Relaxed structures: amorphous SiO2/HfO2 with an oxide layer of 50% Mo and 50% Pa

Each slab has the added oxide between SiO2 below and HfO2 above. Learned potentials melted, quenched and relaxed it. DFT then relaxed only its middle, for up to 12 steps.

A slab (Hf24Mo4O118Pa4Si24), relaxed in r2SCAN:
174
Lattice="10.5 0 0 0 10.5 0 0 0 31" pbc="T T F"
O 8.882 0.385 5.395
O 0.942 1.291 5.488
O 3.593 0.827 5.622
O 0.524 9.231 5.617
O 6.196 0.616 5.707
O 0.556 6.672 5.849
Si 10.387 0.167 5.974
O 2.601 3.229 6.13
Si 7.65 1.052 6.24
Si 2.325 1.642 6.231
O 7.774 2.646 6.188
O 9.667 4.363 6.346
O 2.803 8.039 6.354
O 5.389 7.23 6.537
Si 1.197 8.036 6.47
Si 4.857 0.524 6.605
O 7.023 5.058 6.61
O 4.294 5.002 6.941
Si 0.125 5.529 6.915
Si 8.195 3.984 6.967
Si 5.708 5.776 7.198
Si 4.173 8.086 7.214
Si 2.924 4.26 7.345
O 4.696 9.592 7.307
O 10.269 0.291 7.585
O 1.544 5.079 7.575
O 7.701 0.554 7.792
O 2.305 1.253 7.834
O 4.858 1.587 7.863
O 9.619 6.216 8.009
O 0.794 8.129 8.067
O 8.791 8.791 8.489
Si 8.999 10.402 8.495
O 8.339 3.732 8.563
Si 3.509 1.893 8.741
O 3.883 7.493 8.708
Si 9.894 7.629 8.746
O 3.242 3.494 8.75
O 5.988 5.991 8.786
Si 4.928 6.808 9.749
O 9.354 0.382 9.968
Si 8.265 3.531 10.163
O 3.566 1.533 10.296
O 10.075 7.204 10.333
O 5.752 7.958 10.537
O 7.386 2.213 10.557
O 9.792 3.521 10.756
O 4.053 5.997 10.805
O 7.449 4.702 10.9
O 6.319 10.422 11.136
Si 9.834 0.343 11.51
O 1.956 3.423 11.481
Si 3.314 2.478 11.609
Si 6.312 8.905 11.683
Si 7.088 1.199 11.772
O 0.434 1.456 11.799
O 7.923 8.48 11.827
Si 0.407 3.083 11.866
O 10.321 9.353 11.88
O 4.43 3.543 12.034
Mo 9.487 7.63 12.019
O 8.528 0.724 12.382
Si 7.43 4.915 12.521
O 8.65 6.086 12.501
O 3.278 1.39 12.774
Pa 3.949 5.473 12.88
O 6.087 5.68 12.912
O 6.321 1.631 13.136
O 3.413 7.75 13.132
O 5.768 8.78 13.17
O 0.126 3.827 13.274
O 7.79 3.619 13.387
O 0.03 7.401 13.481
Si 2.838 1.013 14.253
O 1.269 1.194 14.345
O 2.574 5.343 14.309
Mo 4.444 8.268 14.489
O 3.609 10.111 14.577
Mo 7.349 2.024 14.706
Si 10.261 3.827 14.872
O 4.776 6.58 14.943
Si 10.287 7.988 15.026
O 0.304 9.467 14.995
O 8.239 0.383 15.119
O 9.349 2.455 15.075
O 3.426 1.843 15.541
O 9.431 5.048 15.492
O 5.993 1.18 15.58
O 8.752 7.927 15.55
Hf 10.374 0.746 15.681
O 5.848 9.048 15.742
O 1.031 3.557 15.845
O 7.056 3.306 15.927
O 0.634 7.008 15.966
O 3.333 8.255 16.085
Pa 2.642 6.232 16.509
Hf 7.701 9.392 16.688
Pa 4.55 0.079 16.79
O 3.559 4.486 16.819
Hf 2.431 2.807 17.067
O 1.242 1.073 17.241
O 7.286 5.668 17.298
O 9.358 10.455 17.336
Pa 9.23 6.13 17.397
Hf 6.988 3.684 17.945
O 4.275 1.946 17.97
O 1.016 5.462 17.963
O 6.226 10.156 18.034
O 8.248 8.095 18.083
O 1.188 8.59 18.082
O 3.716 9.557 18.527
O 3.447 6.652 18.643
O 8.776 4.188 18.655
Hf 0.243 0.123 18.857
O 7.102 1.964 18.939
O 2.372 3.242 19.103
O 5.554 4.413 19.179
Mo 2.24 8.436 19.497
O 6.143 7.968 19.647
O 10.055 1.724 19.679
O 9.411 6.547 19.672
Hf 4.237 2.895 19.848
Hf 1.697 5.109 19.829
Hf 5.07 6.303 19.997
O 9.35 9.724 19.992
Hf 5.158 9.77 20.037
Hf 8.166 8.084 20.171
O 1.67 9.931 20.248
Hf 8.303 1.217 20.398
O 1.49 7.115 20.406
O 4.124 1.028 20.571
O 3.553 4.795 20.734
Hf 8.884 4.763 20.665
O 3.871 8.214 20.686
O 7.233 6.128 20.924
O 7.056 10.086 20.869
O 0.294 4.487 20.958
O 7.775 3.047 21.162
O 5.109 2.957 21.931
O 5.06 6.4 22.068
O 5.056 9.849 22.186
O 8.351 8.146 22.478
O 8.417 1.052 22.593
O 8.472 4.818 22.694
Hf 4.02 1.13 22.77
O 2.758 2.885 22.789
Hf 4.015 4.639 22.816
O 2.724 6.398 22.845
Hf 4.004 8.146 22.839
O 2.717 9.903 22.834
Hf 6.948 2.903 23.024
Hf 6.947 6.407 23.023
Hf 6.948 9.904 23.027
O 6.058 1.154 23.649
O 6.059 4.655 23.642
O 0.033 2.894 23.68
O 0.032 6.4 23.683
O 6.057 8.154 23.65
O 0.031 9.898 23.691
Hf 9.469 1.152 24.396
Hf 9.471 4.653 24.383
Hf 9.47 8.153 24.392
O 3.11 1.15 24.569
Hf 1.783 2.899 24.616
O 3.112 4.654 24.568
Hf 1.784 6.401 24.618
O 3.114 8.153 24.58
Hf 1.784 9.898 24.622
O 8.255 2.902 24.743
O 8.253 6.396 24.739
O 8.253 9.898 24.749
O 0.744 1.153 25.465
O 0.744 4.647 25.456
O 0.743 8.147 25.463

A slab (Hf24Mo4O118Pa4Si24), relaxed in r2SCAN:
174
Lattice="10.5 0 0 0 10.5 0 0 0 30" pbc="T T F"
O 8.595 2.858 5.051
O 0.786 3.398 5.228
O 10.207 0.818 5.316
O 5.875 2.416 5.373
O 2.65 5.409 5.39
O 3.262 2.797 5.526
O 3.583 8.041 5.6
O 1.741 9.798 5.592
Si 10.053 2.413 5.654
O 4.184 0.282 5.812
Si 2.167 3.931 5.931
Si 7.246 3.088 5.953
O 9.866 8.601 6.01
Si 4.482 1.883 6.057
Si 0.245 10.005 6.126
O 7.181 4.684 6.235
O 5.073 6.066 6.164
Si 3.532 6.531 6.204
O 7.477 7.368 6.201
Si 3.209 9.513 6.187
Si 6.567 6.095 6.738
Si 8.673 8.107 7.034
O 10.048 2.59 7.264
O 7.49 2.323 7.362
O 4.572 2.184 7.646
O 2.063 4.099 7.565
O 2.935 6.519 7.724
O 0.291 10.341 7.716
O 3.147 9.309 7.79
O 8.343 9.506 7.829
Si 8.811 2.454 8.284
O 8.938 7.068 8.303
O 6.499 6.269 8.359
Si 2.335 5.307 8.636
Si 9.527 10.202 8.726
O 5.143 0.012 8.993
Si 4.766 1.577 9.116
Si 4.045 9.334 9.123
O 8.987 1.149 9.178
O 8.782 3.739 9.19
O 4.795 7.958 9.271
O 0.971 5.613 9.437
Si 6.054 7.074 9.691
O 5.961 2.332 9.874
O 3.354 5.031 9.916
Si 8.66 7.119 9.91
O 3.383 1.651 10.012
O 7.321 8.028 10.148
O 9.859 9.502 10.124
O 7.984 5.734 10.427
O 3.119 9.596 10.433
Si 8.545 4.277 10.659
O 9.994 7.101 10.824
O 5.529 6.121 10.86
Si 2.706 0.554 11.005
Si 0.434 5.785 10.954
O 1.111 0.665 11.106
Si 4.287 5.193 11.271
Si 6.064 2.762 11.436
O 9.993 4.443 11.378
Si 10.269 10.316 11.503
O 7.561 3.429 11.575
O 4.806 3.721 11.69
O 9.155 0.877 11.973
O 1.306 5.72 12.271
O 3.29 0.758 12.541
O 6.239 1.587 12.49
O 0.015 9.189 12.632
O 3.763 5.825 12.661
Pa 8.075 1.646 13.649
Hf 0.164 4.777 13.698
O 1.088 1.778 13.892
O 9.515 6.351 13.933
O 9.267 3.363 13.979
O 6.592 4.523 13.957
Si 3.954 6.559 14.083
Mo 2.6 1.116 14.229
O 5.412 7.268 14.152
Hf 9.538 8.547 14.209
O 5.777 10.253 14.167
O 2.728 7.641 14.257
O 7.605 8.113 14.359
O 8.92 10.465 14.511
Pa 7.359 5.864 15.001
O 3.424 2.34 15.124
O 1.372 4.568 15.206
Mo 6.058 8.965 15.216
O 2.328 10.079 15.212
O 3.908 5.569 15.396
O 6.765 1.959 15.475
Si 2.111 8.464 15.519
O 0.463 8.294 15.597
O 4.468 8.782 16.025
O 8.784 6.736 16.443
O 6.997 9.623 16.629
Pa 2.884 4.267 16.742
O 6.219 6.841 16.746
O 7.568 4.258 16.753
O 2.386 7.791 16.946
Mo 6.738 2.723 17.069
O 5.052 3.069 17.479
Hf 0.052 7.048 17.502
O 1.882 2.771 17.697
Hf 4.345 7.544 17.703
O 1.454 5.568 17.788
O 7.67 1.568 18.064
O 4.196 5.645 18.338
Hf 7.561 6.654 18.322
O 8.874 8.309 18.526
O 9.375 5.687 18.621
Hf 7.142 9.976 18.667
O 5.51 0.482 19.012
O 6.134 8.111 19.027
O 0.158 1.389 19.075
O 0.772 7.674 19.251
O 3.615 8.439 19.269
O 6.821 4.943 19.367
Mo 1.467 2.541 19.609
O 0.424 4.141 19.753
O 2.881 3.981 19.854
Hf 1.678 5.815 19.886
O 2.811 1.364 20.048
Hf 4.805 4.781 20.307
O 8.324 10.074 20.295
Hf 9.768 8.195 20.549
Pa 8.78 4.771 20.612
O 8.25 6.801 20.645
Hf 4.669 1.094 20.668
O 8.512 2.776 20.737
Hf 9.612 1.028 20.808
O 3.339 6.303 20.839
Hf 4.713 7.968 20.805
O 5.394 2.908 21.059
O 0.707 2.362 21.324
O 0.271 6.335 21.267
O 5.75 6.303 21.271
O 0.251 9.836 21.26
O 5.426 9.808 21.317
O 4.398 1.063 22.9
O 9.648 1.069 22.894
O 4.394 4.566 22.898
O 9.643 4.568 22.895
O 4.397 8.066 22.901
O 9.646 8.06 22.898
O 1.674 1.061 23.096
O 6.926 1.063 23.087
O 1.672 4.563 23.101
O 6.921 4.563 23.088
O 1.674 8.057 23.099
O 6.923 8.063 23.089
Hf 0.559 2.812 23.382
Hf 5.808 2.812 23.379
Hf 0.557 6.31 23.388
Hf 5.807 6.313 23.378
Hf 0.561 9.81 23.381
Hf 5.807 9.813 23.382
Hf 3.145 1.06 24.486
Hf 8.395 1.063 24.478
Hf 3.146 4.56 24.487
Hf 8.392 4.562 24.479
Hf 3.145 8.059 24.488
Hf 8.392 8.061 24.48
O 9.687 9.815 24.848
O 1.996 2.811 24.912
O 4.438 2.812 24.852
O 7.245 2.812 24.905
O 9.686 2.815 24.851
O 1.998 6.31 24.919
O 4.441 6.313 24.855
O 7.245 6.313 24.904
O 9.687 6.312 24.859
O 1.996 9.809 24.911
O 4.439 9.815 24.858
O 7.246 9.813 24.906

A slab (Hf24Mo4O118Pa4Si24), relaxed in r2SCAN:
174
Lattice="10.5 0 0 0 10.5 0 0 0 30" pbc="T T F"
O 2.804 2.815 5.13
O 8.186 3.61 5.111
O 4.209 0.537 5.34
O 5.684 2.677 5.277
O 9.304 6.249 5.367
O 7.726 0.898 5.495
O 0.268 4.088 5.451
O 0.856 7.983 5.552
Si 4.201 2.12 5.703
Si 7.235 2.443 5.785
Si 9.264 4.665 5.784
O 8.827 8.846 5.794
O 6.186 9.282 5.773
O 3.549 8.567 5.86
Si 1.425 3.113 6.021
Si 9.853 7.605 6.104
Si 4.667 9.713 6.161
Si 7.643 9.903 6.186
O 0.707 1.694 6.415
Si 2.077 8.446 6.536
O 1.689 9.894 7.14
O 4.124 2.274 7.308
O 8.797 4.752 7.339
O 7.365 2.613 7.408
O 1.978 3.761 7.407
Si 0.971 0.713 7.698
O 10.065 7.369 7.73
O 4.688 10.034 7.75
O 2.145 7.383 7.769
O 7.71 10.076 7.797
Si 2.926 2.761 8.275
Si 7.881 3.848 8.325
O 10.11 0.345 8.461
O 1.993 1.491 8.705
Si 0.854 7.152 8.733
Si 8.745 10.268 8.976
O 6.547 4.5 9.093
Si 4.85 9.965 9.371
O 3.463 3.603 9.48
O 8.781 3.415 9.631
O 1.036 5.837 9.645
O 0.789 8.418 9.778
O 8.673 8.919 9.839
O 8.299 0.944 9.939
O 5.745 0.652 10.04
O 5.488 8.588 9.955
O 3.401 10.205 10.043
Si 6.101 4.763 10.679
O 5.37 6.191 10.844
Si 7.067 0.829 10.952
Si 3.458 3.476 11.079
Si 8.336 3.313 11.211
Si 1.292 5.674 11.265
Si 5.81 7.672 11.27
Si 2.91 0.372 11.435
O 5.02 3.741 11.386
Si 0.844 8.582 11.391
Si 8.386 8.809 11.43
O 2.822 2.011 11.451
O 7.508 4.688 11.508
O 7.141 2.253 11.645
O 2.537 4.687 11.637
O 7.397 7.562 11.631
O 10.486 4.914 11.814
O 1.569 9.995 11.778
O 1.543 7.183 11.879
O 7.469 10.085 11.929
O 9.853 8.64 12.088
O 9.502 2.802 12.24
O 4.001 0.115 12.598
O 5.083 8.234 12.606
Mo 10.471 3.829 13.497
Si 4.488 9.408 13.544
O 0.755 5.359 14.051
O 3.122 8.717 14.199
O 1.067 2.693 14.32
O 5.857 5.181 14.403
O 9.098 4.22 14.596
O 5.357 10.081 14.717
O 0.449 9.642 14.81
O 3.784 3.266 14.903
Hf 9.769 6.035 15.343
O 6.533 2.649 15.502
Mo 5.348 4.003 15.491
Mo 1.902 9.151 15.494
O 8.105 7.019 15.567
O 0.917 7.295 15.647
O 2.506 0.243 15.999
O 7.831 9.874 16.074
Pa 6.254 0.597 16.428
Pa 2.315 2.561 16.358
O 2.135 4.632 16.67
O 4.449 1.663 17.144
O 0.56 1.814 17.072
O 4.987 4.803 17.067
Hf 7.77 8.174 17.051
O 10.12 5.511 17.184
O 2.618 8.291 17.183
O 5.773 8.661 17.189
Hf 1.577 6.422 17.31
O 7.913 1.506 17.623
O 9.806 8.421 17.561
Pa 9.607 1.715 18.709
O 5.722 0.039 18.83
Pa 4.4 8.568 18.796
O 3.076 3.232 18.915
O 3.009 6.436 18.863
O 8.284 6.947 18.921
O 0.378 3.537 18.98
O 8.372 3.614 19.021
O 5.554 6.731 18.995
O 8.294 9.786 18.957
O 3.129 10.407 19.028
O 5.662 3.237 19.074
O 0.468 6.905 19.096
O 0.298 10.191 19.053
Hf 4.553 4.931 19.188
Hf 4.454 1.612 19.311
Hf 9.688 5.145 19.313
Mo 9.809 8.635 19.363
Hf 1.776 3.338 20.501
Hf 7.065 3.3 20.533
Hf 7.003 6.815 20.528
Hf 1.806 10.391 20.537
Hf 7.03 10.366 20.505
O 0.701 1.597 20.55
Hf 1.901 6.746 20.6
O 5.978 8.623 20.582
O 5.95 5.047 20.746
O 8.456 1.522 20.777
O 0.679 5.108 20.827
O 3.235 8.457 20.827
O 0.68 8.572 20.777
O 5.908 1.534 20.853
O 3.263 5.022 20.949
O 3.195 1.581 20.996
O 8.475 5.193 20.991
O 8.616 8.457 20.963
O 2.117 3.302 22.629
O 7.368 3.31 22.632
O 2.122 6.808 22.628
O 7.37 6.806 22.633
O 2.12 10.313 22.632
O 7.372 10.307 22.633
O 4.646 3.305 22.826
O 9.896 3.308 22.828
O 4.648 6.808 22.829
O 9.898 6.806 22.822
O 4.65 10.307 22.823
O 9.898 10.307 22.83
Hf 3.531 1.556 23.116
Hf 8.784 1.556 23.116
Hf 3.535 5.056 23.112
Hf 8.782 5.057 23.116
Hf 3.536 8.558 23.114
Hf 8.784 8.556 23.116
Hf 0.869 3.305 24.215
Hf 6.117 3.306 24.216
Hf 0.87 6.805 24.211
Hf 6.12 6.806 24.219
Hf 0.87 10.306 24.217
Hf 6.119 10.306 24.216
O 2.163 1.558 24.591
O 4.97 1.556 24.642
O 7.411 1.559 24.587
O 10.221 1.557 24.643
O 2.164 5.056 24.582
O 4.972 5.056 24.64
O 7.413 5.058 24.591
O 10.223 5.059 24.641
O 2.164 8.558 24.583
O 4.973 8.56 24.644
O 7.414 8.556 24.589
O 10.223 8.554 24.642

A slab (Hf24Mo4O118Pa4Si24), relaxed in r2SCAN:
174
Lattice="10.5 0 0 0 10.5 0 0 0 30" pbc="T T F"
O 7.322 1.73 5.121
O 6.641 9.567 5.201
O 9.236 10.458 5.23
O 0.609 8.67 5.346
O 7.77 4.581 5.439
O 7.495 7.1 5.387
O 1.306 0.767 5.59
Si 7.697 0.242 5.673
O 10.034 6.24 5.652
O 2.22 6.694 5.847
O 4.83 7.526 5.789
Si 6.352 8.117 5.933
Si 0.179 10.134 5.884
Si 7.357 3.101 6.028
Si 8.454 5.959 6.029
O 3.028 2.708 6.06
O 4.219 4.967 6.149
Si 0.727 7.261 6.147
Si 3.73 6.478 6.413
O 5.844 3.1 6.645
Si 1.938 1.7 6.762
Si 4.263 3.494 6.816
O 8.655 2.882 6.956
O 7.672 0.173 7.308
O 6.643 8.289 7.516
O 0.143 10.117 7.515
O 0.671 2.4 7.563
O 8.443 6.073 7.662
O 0.541 7.594 7.747
O 2.887 0.908 7.848
O 3.634 6.554 8.011
Si 9.725 2.888 8.144
Si 7.491 9.409 8.316
O 3.903 3.24 8.408
Si 0.024 8.908 8.595
O 8.91 8.798 8.722
O 10.012 4.357 8.778
Si 3.738 1.721 8.948
O 5.13 0.947 9.126
Si 8.875 5.477 9.107
O 4.323 8.91 9.239
Si 4.128 7.302 9.355
O 9.37 2.052 9.534
O 6.797 9.684 9.748
O 7.462 4.923 9.761
O 5.52 6.692 9.922
Si 5.247 10.053 9.941
O 9.636 6.511 10.069
O 0.502 8.817 10.13
O 3.004 1.632 10.344
O 2.905 7.056 10.364
Si 6.334 5.565 10.755
Si 10.256 7.637 11.033
Si 9.724 2.361 11.11
O 0.764 1.999 11.444
O 5.19 4.604 11.42
O 4.804 10.277 11.474
Si 2.325 2.047 11.719
O 9.408 3.88 11.685
Si 2.509 7.247 11.907
O 9.017 8.206 11.892
O 7.218 6.186 11.965
O 0.905 7.074 12.022
O 2.839 3.519 12.093
O 8.85 1.627 12.261
Si 3.969 4.594 12.515
O 2.905 8.716 12.463
Si 7.761 7.542 12.644
O 3.311 6.084 12.69
Si 3.78 10.055 12.694
O 2.783 0.889 12.827
O 6.443 8.504 12.765
O 6.893 3.188 13.318
Mo 8.562 3.271 13.352
O 4.407 4.24 14.015
O 4.508 9.952 14.139
O 8.854 4.88 14.194
O 8.095 7.395 14.233
O 7.997 10.264 14.173
Pa 6.346 8.937 14.806
O 9.25 2.476 14.927
O 1.392 2.781 15.069
O 5.888 6.85 15.349
O 0.057 0.322 15.378
Mo 8.77 0.528 15.613
Hf 4.535 5.311 15.624
Pa 2.234 1.1 15.685
Hf 7.801 5.815 15.662
O 2.985 6.796 15.712
O 7.056 1.436 15.867
O 6.305 4.428 16.146
O 0.761 5.142 16.471
O 4.27 1.644 16.649
Hf 0.014 3.19 16.655
O 8.423 9.68 16.719
O 5.584 9.335 16.795
O 8.462 7.133 16.928
O 0.74 7.991 16.852
O 2.956 10.058 16.943
Mo 1.733 6.561 16.963
O 8.644 4.393 17.103
O 3.5 4.59 17.11
O 9.074 1.699 17.345
O 1.35 1.828 17.344
Hf 7.043 2.855 17.276
Mo 4.667 0.159 17.614
O 6.196 0.951 18.419
Pa 9.334 8.306 18.437
O 2.574 6.628 18.583
O 5.544 3.473 18.69
O 0.094 3.512 18.796
O 0.057 6.395 18.81
O 5.339 6.378 18.762
O 0.084 10.167 18.872
Hf 4.097 4.918 18.998
O 8.054 2.99 19.139
Hf 9.065 4.918 19.296
O 4.17 10.149 19.28
Hf 9.022 1.088 19.399
O 7.997 9.749 19.433
O 8.118 6.892 19.5
O 2.373 1.56 20.232
O 2.43 4.743 20.273
Pa 1.744 10.111 20.325
Hf 1.189 3.166 20.45
Hf 1.304 6.632 20.425
Hf 6.368 6.558 20.438
Hf 6.164 10.337 20.405
Hf 6.473 3.063 20.5
O 2.541 8.293 20.615
O 7.602 4.824 20.692
O 0.004 8.283 20.744
O 7.606 1.302 20.828
O 10.364 1.476 20.868
O 5.091 4.869 20.918
O 10.384 4.922 20.938
O 5.613 8.418 20.9
O 5.114 1.485 20.98
O 1.07 3.149 22.571
O 6.318 3.154 22.564
O 1.071 6.655 22.57
O 6.319 6.651 22.562
O 1.071 10.151 22.574
O 6.32 10.152 22.564
O 3.789 3.152 22.756
O 9.043 3.154 22.763
O 3.793 6.653 22.763
O 9.042 6.655 22.758
O 3.792 10.155 22.756
O 9.045 10.152 22.764
Hf 4.909 1.404 23.043
Hf 4.906 4.902 23.045
Hf 10.156 4.905 23.049
Hf 4.909 8.404 23.043
Hf 10.16 1.403 23.055
Hf 10.161 8.403 23.054
Hf 7.57 3.152 24.15
Hf 7.569 6.652 24.148
Hf 7.572 10.151 24.15
Hf 2.322 3.151 24.153
Hf 2.322 6.652 24.154
Hf 2.327 10.152 24.155
O 1.028 1.404 24.531
O 6.276 1.405 24.517
O 1.025 4.907 24.522
O 6.272 4.903 24.52
O 1.03 8.402 24.529
O 6.277 8.403 24.518
O 3.472 1.403 24.572
O 8.717 1.402 24.576
O 3.467 4.898 24.574
O 8.715 4.905 24.573
O 3.473 8.406 24.573
O 8.719 8.4 24.577

A slab (Hf24Mo4O118Pa4Si24), relaxed in r2SCAN:
174
Lattice="10.5 0 0 0 10.5 0 0 0 30" pbc="T T F"
O 2.17 0.05 5.146
O 9.89 1.242 5.105
O 4.675 0.869 5.171
O 7.197 1.579 5.348
O 4.207 8.718 5.508
O 5.341 3.475 5.627
Si 0.76 0.581 5.799
Si 3.661 10.243 5.776
Si 5.706 1.906 5.891
O 4.379 6.017 5.885
O 2.787 3.875 5.988
Si 8.631 1.666 6.099
Si 4.265 4.461 6.34
Si 4.683 7.5 6.498
O 0.191 9.733 6.505
O 1.183 1.843 6.724
O 8.65 3.185 6.688
O 0.354 4.46 6.656
O 6.298 7.531 6.76
Si 1.56 3.396 6.935
O 8.454 5.859 7.063
O 8.646 0.603 7.341
Si 9.352 4.511 7.291
O 3.704 10.429 7.401
O 5.608 1.663 7.508
Si 7.62 7.162 7.647
O 8.622 8.437 7.644
Si 9.533 9.768 7.648
O 3.813 7.754 7.854
O 4.452 4.374 7.965
Si 4.726 0.668 8.431
O 2.054 3.38 8.48
O 9.582 4.357 8.888
O 2.531 5.874 9.04
O 10.349 9.806 9
Si 3.177 4.378 9.058
O 5.873 10.22 9.135
O 7.309 7.04 9.224
Si 3.644 7.018 9.288
O 3.949 1.293 9.707
O 4.973 6.193 9.698
O 8.035 1.242 9.899
O 7.252 4.685 10.096
Si 8.863 4.641 10.303
Si 6.467 6.12 10.25
Si 6.855 0.182 10.353
Si 0.401 10.245 10.42
O 0.105 1.348 10.578
O 3.405 4.019 10.604
O 3.3 7.889 10.574
O 1.972 10.039 10.559
Si 9.112 1.748 10.973
O 7.471 9.469 11.144
O 9.476 5.858 11.185
Si 4.361 1.013 11.269
O 9.082 3.348 11.309
O 5.975 1.129 11.381
Si 2.813 9.072 11.546
O 10.194 9.393 11.549
O 6.459 6.385 11.828
O 4.058 10.047 11.9
O 3.783 2.127 12.241
Si 3.429 3.708 12.188
O 8.719 1.251 12.485
Si 9.338 6.241 12.781
Hf 8.661 9.486 12.768
O 4.473 4.711 12.869
O 2.058 8.508 12.851
O 2.058 3.801 13.053
O 8.581 7.586 13.108
O 8.369 5.079 13.429
Hf 6.191 5.366 13.48
O 0.319 6.412 13.472
Hf 8.611 2.988 13.64
O 6.622 3.332 13.867
O 1.375 1.386 13.958
O 6.954 9.751 13.983
Si 1.365 2.999 14.28
O 10.066 9.853 14.275
O 10.341 3.478 14.368
Mo 1.315 7.685 14.45
O 4.204 2.383 14.745
O 6.052 7.002 14.677
Pa 5.982 1.193 14.792
Si 0.785 0.191 14.872
O 2.663 6.846 14.949
O 8.164 1.693 15.127
O 4.759 9.916 15.088
O 1.926 9.586 15.269
Mo 6.472 8.581 15.471
O 1.98 3.217 15.784
O 4.531 4.759 15.995
O 0.339 7.766 15.964
O 8.044 8.379 16.107
O 0.187 0.893 16.267
O 6.759 0.057 16.408
Mo 3.996 3.196 16.369
O 3.127 1.079 16.749
Hf 3.559 9.637 16.785
Hf 8.621 0.578 16.921
O 5.58 2.338 16.893
O 5.443 8.441 17.007
Hf 1.445 1.89 17.604
O 2.434 8.277 17.708
Hf 0.508 8.55 17.892
O 3.008 3.258 18.022
O 8.394 2.056 18.063
O 9.459 9.919 18.375
O 1.552 0.091 18.587
O 0.32 3.207 18.625
O 4.369 10.104 18.637
O 7.544 4.211 18.816
O 7.346 6.933 18.785
O 10.221 7.126 18.825
O 6.935 0.152 18.984
Hf 6.426 2.184 18.997
O 5.232 4.011 18.956
O 4.918 6.885 19.029
Hf 5.988 8.8 19.129
Mo 6.354 5.535 19.517
Pa 9.327 3.441 20.034
Pa 3.415 3.659 20.205
O 2.345 5.42 20.162
Hf 8.958 7.193 20.337
Pa 2.991 10.486 20.278
Hf 8.681 10.493 20.292
O 2.198 1.94 20.387
Hf 3.427 7.07 20.4
O 4.82 1.876 20.485
O 7.638 2.047 20.55
O 2.16 8.616 20.47
O 7.521 8.764 20.489
O 10.084 1.598 20.803
O 9.969 5.346 20.84
O 4.782 8.808 20.812
O 4.85 5.398 20.912
O 9.974 8.91 20.879
O 7.349 5.582 20.952
O 3.66 0.084 22.492
O 8.911 0.082 22.486
O 3.669 3.577 22.491
O 8.92 3.571 22.487
O 3.662 7.087 22.495
O 8.914 7.081 22.488
O 0.938 0.082 22.686
O 6.188 0.08 22.688
O 0.948 3.579 22.679
O 6.197 3.579 22.679
O 0.94 7.081 22.686
O 6.189 7.082 22.689
Hf 5.076 1.831 22.974
Hf 10.326 1.831 22.971
Hf 5.08 5.328 22.976
Hf 10.331 5.326 22.97
Hf 5.074 8.832 22.98
Hf 10.325 8.832 22.972
Hf 2.409 0.082 24.076
Hf 7.661 0.079 24.072
Hf 2.413 3.579 24.074
Hf 7.665 3.576 24.07
Hf 2.411 7.081 24.077
Hf 7.664 7.079 24.073
O 3.704 1.831 24.449
O 8.954 1.826 24.445
O 3.708 5.33 24.445
O 8.959 5.325 24.439
O 8.955 8.831 24.443
O 1.262 1.834 24.501
O 6.514 1.832 24.5
O 1.268 5.328 24.5
O 6.52 5.327 24.5
O 1.262 8.831 24.5
O 3.703 8.836 24.452
O 6.515 8.83 24.503
